Relaxed structures: Pm-3m TmTl(110) on P-3m1 SrZn2As2(0001)

4 cells of TmTl(110) on 5 of SrZn2As2(0001), with [001] along [1-100]; the film is strained by +0.2% and −1.8% in the plane and +1.2% along its normal. The learned potential PET-MAD placed the film on the substrate, for up to three pairs of terminations. DFT then relaxed up to 6 Å on each side of the interface, with the rest of the substrate held and the rest of the film rigid, and the same atoms of each slab alone.

The interface (40 As, 20 Sr, 20 Tl, 20 Tm and 40 Zn atoms), relaxed in r2SCAN+rVV10:
140
Lattice="0 7.2785 0 -10.5056 -3.6392 0 0 0 53.76" pbc="T T F"
Zn -8.405 -2.426 6.702
Zn -6.304 1.214 6.702
Zn -2.102 1.214 6.702
Zn -4.203 4.853 6.702
Zn -0.001 4.853 6.702
As -6.306 -1.214 7.05
As -8.407 2.425 7.05
As -4.205 2.425 7.05
As -0.003 2.425 7.05
As -2.104 6.065 7.05
Sr -8.404 0.004 9.156
Sr -4.202 0.004 9.156
Sr 0 0.004 9.156
Sr -6.303 3.643 9.156
Sr -2.101 3.643 9.156
As -8.405 -2.426 11.127
As -6.303 1.213 11.127
As -2.101 1.213 11.127
As -4.202 4.852 11.127
As 0 4.852 11.127
Zn -6.303 -1.213 11.847
Zn -8.405 2.426 11.847
Zn -4.202 2.426 11.847
Zn 0 2.426 11.847
Zn -2.101 6.065 11.847
Zn -8.405 -2.426 13.716
Zn -6.303 1.213 13.716
Zn -2.101 1.213 13.716
Zn -4.202 4.852 13.716
Zn 0 4.852 13.716
As -6.303 -1.213 14.436
As -8.405 2.426 14.436
As -4.202 2.426 14.436
As 0 2.426 14.436
As -2.101 6.065 14.436
Sr -8.405 0 16.405
Sr -4.202 0 16.405
Sr 0 0 16.405
Sr -6.303 3.639 16.405
Sr -2.101 3.639 16.405
As -8.405 -2.426 18.374
As -6.303 1.213 18.374
As -2.101 1.213 18.374
As -4.202 4.852 18.374
As 0 4.852 18.374
Zn -6.303 -1.213 19.094
Zn -8.405 2.426 19.094
Zn -4.202 2.426 19.094
Zn 0 2.426 19.094
Zn -2.101 6.065 19.094
Zn -8.405 -2.426 20.962
Zn -6.303 1.213 20.962
Zn -2.101 1.213 20.962
Zn -4.202 4.852 20.962
Zn 0 4.852 20.962
As -6.303 -1.213 21.683
As -8.405 2.426 21.683
As -4.202 2.426 21.683
As 0 2.426 21.683
As -2.101 6.065 21.683
Sr -8.405 0 23.652
Sr -4.202 0 23.652
Sr 0 0 23.652
Sr -6.303 3.639 23.652
Sr -2.101 3.639 23.652
As -8.405 -2.426 25.621
As -6.303 1.213 25.621
As -2.101 1.213 25.621
As -4.202 4.852 25.621
As 0 4.852 25.621
Zn -6.303 -1.213 26.341
Zn -8.405 2.426 26.341
Zn -4.202 2.426 26.341
Zn 0 2.426 26.341
Zn -2.101 6.065 26.341
Zn -8.405 -2.426 28.209
Zn -6.303 1.213 28.209
Zn -2.101 1.213 28.209
Zn -4.202 4.852 28.209
Zn 0 4.852 28.209
As -6.306 -1.214 28.916
As -8.413 2.429 28.929
As -4.197 2.435 28.924
As -0.005 2.417 28.935
As -2.094 6.056 28.932
Sr -4.194 0.005 30.847
Sr -8.415 -0.004 30.876
Sr -0.024 -0.002 30.941
Sr -2.083 3.633 30.929
Sr -6.316 3.657 30.865
As -6.29 1.186 32.718
As -4.177 4.911 32.942
As -8.443 -2.399 32.964
As -10.413 1.202 32.98
As -2.221 1.195 32.958
Zn -4.384 2.532 33.532
Zn -6.307 -1.152 33.63
Zn -8.23 2.468 33.596
Zn -0.134 2.427 33.689
Zn -2.001 6.055 33.681
Tm -3.774 0.662 35.517
Tm -9 -2.847 35.742
Tm -9.286 0.762 35.701
Tm -3.948 4.427 35.765
Tl -6.496 2.467 35.958
Tl -1.214 2.504 36.247
Tl -6.477 -0.966 36.289
Tl -1.316 6.196 36.319
Tl -4.044 2.538 38.633
Tl -9.18 2.582 38.647
Tl -9.289 -1.075 38.691
Tl -3.991 -1.055 38.667
Tm -6.63 0.781 38.746
Tm -6.603 4.369 38.728
Tm -1.392 0.738 38.799
Tm -1.387 4.356 38.808
Tm -9.226 -2.887 41.399
Tl -6.6 -1.067 41.399
Tm -9.226 0.752 41.399
Tm -3.974 0.752 41.399
Tl -6.6 2.572 41.399
Tl -1.347 2.572 41.399
Tm -3.974 4.392 41.399
Tl -1.347 6.211 41.399
Tl -9.223 -1.068 44.119
Tl -3.97 -1.068 44.119
Tm -6.6 0.752 44.107
Tm -1.347 0.752 44.107
Tl -9.223 2.571 44.119
Tl -3.97 2.571 44.119
Tm -6.6 4.392 44.107
Tm -1.347 4.392 44.107
Tm -9.231 -2.9 46.849
Tm -9.231 0.739 46.849
Tm -3.978 0.739 46.849
Tm -3.978 4.378 46.849
Tl -6.607 -1.08 46.958
Tl -6.607 2.559 46.958
Tl -1.354 2.559 46.958
Tl -1.354 6.198 46.958

The strained slab of Pm-3m TmTl(110) alone (20 Tl and 20 Tm atoms), relaxed in r2SCAN+rVV10:
40
Lattice="0 7.2785 0 -10.5056 -3.6392 0 0 0 25.6" pbc="T T F"
Tl -6.45 -1.025 7.25
Tl -6.45 2.591 7.249
Tl -1.197 2.601 7.251
Tl -1.197 6.244 7.25
Tm -9.087 -2.854 7.443
Tm -9.097 0.785 7.444
Tm -3.834 0.785 7.448
Tm -3.842 4.425 7.441
Tl -9.22 -1.043 10.112
Tl -3.967 -1.044 10.112
Tm -6.592 0.77 10.126
Tm -1.339 0.77 10.126
Tl -9.221 2.597 10.111
Tl -3.968 2.598 10.112
Tm -6.592 4.409 10.126
Tm -1.34 4.41 10.125
Tm -9.354 -2.857 12.788
Tl -6.728 -1.037 12.788
Tm -9.354 0.783 12.788
Tm -4.101 0.783 12.788
Tl -6.728 2.602 12.788
Tl -1.475 2.602 12.788
Tm -4.101 4.422 12.788
Tl -1.475 6.242 12.788
Tl -9.35 -1.038 15.509
Tl -4.098 -1.038 15.509
Tm -6.728 0.783 15.497
Tm -1.475 0.783 15.497
Tl -9.35 2.602 15.509
Tl -4.098 2.602 15.509
Tm -6.728 4.422 15.497
Tm -1.475 4.422 15.497
Tm -9.359 -2.87 18.239
Tm -9.359 0.769 18.239
Tm -4.106 0.769 18.239
Tm -4.106 4.408 18.239
Tl -6.734 -1.05 18.348
Tl -6.734 2.589 18.348
Tl -1.482 2.59 18.348
Tl -1.482 6.229 18.348
